Relaxed structures from a DFT study of MoBr4 adsorbed on Mo(110) precovered with 5.3 Br per nm²

They can include metastable forms and reference structures, such as a clean host or a free molecule. Learned potentials proposed many of the starting structures, and made any amorphous part.

A slab (Br10Mo65), relaxed in rev-vdW-DF2 with the first 32 atoms held:
75
Lattice="10.9074 0 0 -3.6358 10.2836 0 0 0 25" pbc="T T F"
Mo 0 0 6
Mo 2.727 0 6
Mo 5.454 0 6
Mo 8.181 0 6
Mo -0.909 2.571 6
Mo 1.818 2.571 6
Mo 4.545 2.571 6
Mo 7.272 2.571 6
Mo -1.818 5.142 6
Mo 0.909 5.142 6
Mo 3.636 5.142 6
Mo 6.363 5.142 6
Mo -2.727 7.713 6
Mo 0 7.713 6
Mo 2.727 7.713 6
Mo 5.454 7.713 6
Mo 0.909 1.285 8.226
Mo 3.636 1.285 8.226
Mo 6.363 1.285 8.226
Mo 9.089 1.285 8.226
Mo 0 3.856 8.226
Mo 2.727 3.856 8.226
Mo 5.454 3.856 8.226
Mo 8.181 3.856 8.226
Mo -0.909 6.427 8.226
Mo 1.818 6.427 8.226
Mo 4.545 6.427 8.226
Mo 7.272 6.427 8.226
Mo -1.818 8.998 8.226
Mo 0.909 8.998 8.226
Mo 3.636 8.998 8.226
Mo 6.363 8.998 8.226
Mo 8.189 0.004 10.425
Mo 10.878 0.023 10.439
Mo -0.891 2.588 10.448
Mo -1.809 5.128 10.448
Mo 6.36 5.152 10.433
Mo 5.46 7.714 10.442
Mo 5.445 0.001 10.49
Mo 4.563 2.545 10.451
Mo 1.824 2.58 10.451
Mo 7.241 2.55 10.459
Mo 0.893 5.145 10.499
Mo 3.639 5.151 10.464
Mo -2.72 7.72 10.473
Mo 0.015 7.709 10.502
Mo 2.715 7.728 10.454
Mo -0.904 10.271 10.465
Mo 2.798 3.836 12.517
Mo 8.194 3.877 12.53
Mo 3.659 8.978 12.542
Mo 4.526 6.439 12.59
Mo 7.218 6.413 12.591
Mo -1.912 9.034 12.561
Mo 3.635 1.223 12.718
Mo 0.905 1.349 12.652
Mo 6.394 1.278 12.673
Mo 9.112 1.271 12.652
Mo 5.489 3.89 12.684
Mo -0.998 6.445 12.704
Mo 1.861 6.374 12.696
Mo 0.869 8.94 12.735
Mo 6.363 8.99 12.708
Mo 0.023 3.879 12.784
Br 5.067 2.278 14.731
Br -1.628 4.716 14.731
Br -0.828 8.133 14.746
Br 2.506 8.122 14.742
Mo 10.478 0.878 14.76
Br 1.783 4.631 14.764
Br 5.716 5.615 14.77
Br 7.889 0.926 15.024
Br 2.123 1.126 15.067
Br 6.612 8.713 15.353
Br -0.505 2.261 16.87

A slab (Br10Mo65, net moment 0.9 μB), relaxed in rev-vdW-DF2 with the first 32 atoms held:
75
Lattice="10.9074 0 0 -3.6358 10.2836 0 0 0 25" pbc="T T F"
Mo 0 0 6
Mo 2.727 0 6
Mo 5.454 0 6
Mo 8.181 0 6
Mo -0.909 2.571 6
Mo 1.818 2.571 6
Mo 4.545 2.571 6
Mo 7.272 2.571 6
Mo -1.818 5.142 6
Mo 0.909 5.142 6
Mo 3.636 5.142 6
Mo 6.363 5.142 6
Mo -2.727 7.713 6
Mo 0 7.713 6
Mo 2.727 7.713 6
Mo 5.454 7.713 6
Mo 0.909 1.285 8.226
Mo 3.636 1.285 8.226
Mo 6.363 1.285 8.226
Mo 9.089 1.285 8.226
Mo 0 3.856 8.226
Mo 2.727 3.856 8.226
Mo 5.454 3.856 8.226
Mo 8.181 3.856 8.226
Mo -0.909 6.427 8.226
Mo 1.818 6.427 8.226
Mo 4.545 6.427 8.226
Mo 7.272 6.427 8.226
Mo -1.818 8.998 8.226
Mo 0.909 8.998 8.226
Mo 3.636 8.998 8.226
Mo 6.363 8.998 8.226
Mo 1.817 2.578 10.41
Mo 3.623 5.126 10.39
Mo 5.465 7.731 10.391
Mo 7.264 10.282 10.41
Mo 8.154 0.02 10.493
Mo 4.576 2.557 10.463
Mo 7.275 2.57 10.483
Mo 9.994 2.574 10.533
Mo -1.816 5.139 10.484
Mo 6.366 5.139 10.461
Mo 0.881 5.161 10.493
Mo -2.704 7.687 10.462
Mo 0.008 7.711 10.474
Mo 2.722 7.716 10.453
Mo -0.903 10.28 10.487
Mo 1.821 10.277 10.475
Mo 2.758 3.84 12.505
Mo 4.538 6.43 12.537
Mo 6.391 8.976 12.509
Mo 3.601 1.323 12.582
Mo -1.862 9.016 12.578
Mo 9.108 1.227 12.673
Mo 0.922 1.27 12.665
Mo 6.355 1.28 12.691
Mo 0.062 3.856 12.671
Mo 5.434 3.878 12.698
Mo 8.106 3.909 12.689
Mo -0.908 6.435 12.692
Mo 1.829 6.444 12.707
Mo 7.244 6.44 12.697
Mo 0.986 8.943 12.699
Mo 3.626 8.981 12.706
Br 10.611 0.073 14.687
Br 1.661 2.818 14.681
Br 4.758 0.569 14.755
Br 7.81 2.119 14.752
Br -1.209 4.782 14.751
Br -0.771 8.18 14.754
Mo 4.471 6.481 14.855
Br 4.961 4.012 15.351
Br 1.984 6.153 15.367
Br 6.962 6.843 15.35
Br 3.945 8.932 15.368

A slab (Br10Mo65), relaxed in rev-vdW-DF2 with the first 32 atoms held:
75
Lattice="10.9074 0 0 -3.6358 10.2836 0 0 0 25" pbc="T T F"
Mo 0 0 6
Mo 2.727 0 6
Mo 5.454 0 6
Mo 8.181 0 6
Mo -0.909 2.571 6
Mo 1.818 2.571 6
Mo 4.545 2.571 6
Mo 7.272 2.571 6
Mo -1.818 5.142 6
Mo 0.909 5.142 6
Mo 3.636 5.142 6
Mo 6.363 5.142 6
Mo -2.727 7.713 6
Mo 0 7.713 6
Mo 2.727 7.713 6
Mo 5.454 7.713 6
Mo 0.909 1.285 8.226
Mo 3.636 1.285 8.226
Mo 6.363 1.285 8.226
Mo 9.089 1.285 8.226
Mo 0 3.856 8.226
Mo 2.727 3.856 8.226
Mo 5.454 3.856 8.226
Mo 8.181 3.856 8.226
Mo -0.909 6.427 8.226
Mo 1.818 6.427 8.226
Mo 4.545 6.427 8.226
Mo 7.272 6.427 8.226
Mo -1.818 8.998 8.226
Mo 0.909 8.998 8.226
Mo 3.636 8.998 8.226
Mo 6.363 8.998 8.226
Mo 5.468 0.007 10.429
Mo 6.369 5.148 10.443
Mo 9.081 5.154 10.434
Mo -2.727 7.727 10.425
Mo -0.024 7.719 10.437
Mo -3.619 10.278 10.407
Mo -0.895 10.281 10.417
Mo 1.827 2.552 10.498
Mo 4.523 2.588 10.462
Mo 7.26 2.588 10.511
Mo 9.988 2.576 10.473
Mo 0.914 5.124 10.505
Mo 3.64 5.12 10.494
Mo 2.744 7.711 10.484
Mo 5.446 7.71 10.472
Mo 4.55 10.277 10.467
Mo 7.324 6.378 12.497
Mo 9.186 1.203 12.563
Mo 3.688 1.278 12.605
Mo 6.41 1.264 12.615
Mo -0.131 3.91 12.582
Mo 1.738 6.45 12.556
Mo -1.823 9.003 12.594
Mo 0.917 9.051 12.633
Mo 0.933 1.294 12.651
Mo 5.409 3.89 12.655
Mo 4.523 6.399 12.668
Mo 3.605 9.002 12.671
Mo 6.356 9.035 12.691
Mo 8.188 3.828 12.759
Mo -0.87 6.459 12.772
Mo 2.724 3.811 12.908
Br 4.356 2.631 14.731
Br 6.885 5.092 14.73
Mo -0.498 9.156 14.736
Br 8.09 1.91 14.782
Br 0.826 2.897 14.768
Br 2.761 5.696 14.813
Br 4.989 8.127 14.755
Br -3.055 9.409 14.957
Br 2.046 9.283 15.06
Br -0.759 6.653 15.392
Br 3.062 0.347 16.817

A slab (Br10Mo65), relaxed in rev-vdW-DF2 with the first 32 atoms held:
75
Lattice="10.9074 0 0 -3.6358 10.2836 0 0 0 25" pbc="T T F"
Mo 0 0 6
Mo 2.727 0 6
Mo 5.454 0 6
Mo 8.181 0 6
Mo -0.909 2.571 6
Mo 1.818 2.571 6
Mo 4.545 2.571 6
Mo 7.272 2.571 6
Mo -1.818 5.142 6
Mo 0.909 5.142 6
Mo 3.636 5.142 6
Mo 6.363 5.142 6
Mo -2.727 7.713 6
Mo 0 7.713 6
Mo 2.727 7.713 6
Mo 5.454 7.713 6
Mo 0.909 1.285 8.226
Mo 3.636 1.285 8.226
Mo 6.363 1.285 8.226
Mo 9.089 1.285 8.226
Mo 0 3.856 8.226
Mo 2.727 3.856 8.226
Mo 5.454 3.856 8.226
Mo 8.181 3.856 8.226
Mo -0.909 6.427 8.226
Mo 1.818 6.427 8.226
Mo 4.545 6.427 8.226
Mo 7.272 6.427 8.226
Mo -1.818 8.998 8.226
Mo 0.909 8.998 8.226
Mo 3.636 8.998 8.226
Mo 6.363 8.998 8.226
Mo 1.817 2.578 10.412
Mo 3.622 5.125 10.388
Mo 5.465 7.731 10.391
Mo 7.264 10.282 10.412
Mo 8.153 0.019 10.495
Mo 4.576 2.556 10.462
Mo 7.275 2.568 10.484
Mo 9.993 2.574 10.534
Mo -1.815 5.138 10.483
Mo 6.369 5.138 10.46
Mo 0.881 5.161 10.493
Mo -2.704 7.687 10.462
Mo 0.008 7.711 10.475
Mo 2.722 7.717 10.453
Mo -0.903 10.28 10.486
Mo 1.82 10.277 10.476
Mo 2.762 3.845 12.506
Mo 4.54 6.426 12.536
Mo 6.387 8.97 12.513
Mo 3.598 1.322 12.584
Mo -1.864 9.016 12.577
Mo 9.107 1.227 12.674
Mo 0.921 1.267 12.662
Mo 6.352 1.281 12.691
Mo 0.064 3.855 12.671
Mo 5.439 3.876 12.692
Mo 8.106 3.91 12.697
Mo -0.905 6.434 12.693
Mo 1.828 6.449 12.706
Mo 7.248 6.435 12.692
Mo 0.984 8.943 12.704
Mo 3.62 8.981 12.707
Br 10.601 0.074 14.689
Br 1.665 2.818 14.682
Br 4.751 0.574 14.76
Br 7.807 2.121 14.751
Br -1.205 4.779 14.753
Mo 4.467 6.5 14.842
Br -0.779 8.181 14.756
Br 4.948 4.03 15.334
Br 6.953 6.844 15.343
Br 1.987 6.157 15.362
Br 3.936 8.939 15.37
